Relaxed crystal structures

Fe3CoN (Pm-3m), relaxed in r2SCAN:
{"group": "Pm-3m", "cell": {"a": 3.77}, "sites": [["Co", "1a", 0, 0, 0], ["Fe", "3c", 0, 0.5, 0.5], ["N", "1b", 0.5, 0.5, 0.5]]}

Fe2CoPd3 (P4/mmm), relaxed in r2SCAN:
{"group": "P4/mmm", "cell": {"a": 2.894, "c": 9.654}, "sites": [["Co", "1a", 0, 0, 0], ["Fe", "2h", 0.5, 0.5, 0.1438], ["Pd", "2g", 0, 0, 0.303], ["Pd", "1d", 0.5, 0.5, 0.5]]}

Fe5Co2Pd5 (P4/mmm), relaxed in r2SCAN:
{"group": "P4/mmm", "cell": {"a": 3.922, "c": 10.305}, "sites": [["Co", "2f", 0, 0.5, 0], ["Fe", "2g", 0, 0, 0.1427], ["Fe", "2h", 0.5, 0.5, 0.1433], ["Pd", "4i", 0, 0.5, 0.3129], ["Fe", "1b", 0, 0, 0.5], ["Pd", "1d", 0.5, 0.5, 0.5]]}

Fe5CoGa2 (P4/mmm), relaxed in r2SCAN:
{"group": "P4/mmm", "cell": {"a": 3.61, "c": 7.41}, "sites": [["Ga", "1a", 0, 0, 0], ["Co", "1c", 0.5, 0.5, 0], ["Fe", "4i", 0, 0.5, 0.2472], ["Ga", "1b", 0, 0, 0.5], ["Fe", "1d", 0.5, 0.5, 0.5]]}

Fe3CoRh4 (P4/mmm), relaxed in r2SCAN:
{"group": "P4/mmm", "cell": {"a": 2.994, "c": 11.895}, "sites": [["Co", "1a", 0, 0, 0], ["Rh", "2h", 0.5, 0.5, 0.1255], ["Fe", "2g", 0, 0, 0.2468], ["Rh", "2h", 0.5, 0.5, 0.3748], ["Fe", "1b", 0, 0, 0.5]]}

Sc4Fe3Co (P4/nmm), relaxed in r2SCAN:
{"group": "P4/nmm", "origin": 2, "cell": {"a": 6.636, "c": 6.122}, "sites": [["Sc", "4d", 0, 0, 0], ["Sc", "4e", 0, 0, 0.5], ["Fe", "2c", 0.25, 0.25, 0.2211], ["Fe", "4f", 0.75, 0.25, 0.2862], ["Co", "2c", 0.25, 0.25, 0.7783]]}

Fe2CoNi3 (P4/mmm), relaxed in r2SCAN:
{"group": "P4/mmm", "cell": {"a": 2.896, "c": 7.95}, "sites": [["Co", "1a", 0, 0, 0], ["Fe", "2h", 0.5, 0.5, 0.1755], ["Ni", "2g", 0, 0, 0.3386], ["Ni", "1d", 0.5, 0.5, 0.5]]}

FeCoPd (P4mm), relaxed in r2SCAN:
{"group": "P4mm", "cell": {"a": 2.851, "c": 9.397}, "sites": [["Fe", "1a", 0, 0, 0], ["Co", "1b", 0.5, 0.5, 0.1463], ["Fe", "1a", 0, 0, 0.3027], ["Co", "1b", 0.5, 0.5, 0.4436], ["Pd", "1a", 0, 0, 0.6179], ["Pd", "1b", 0.5, 0.5, 0.8286]]}
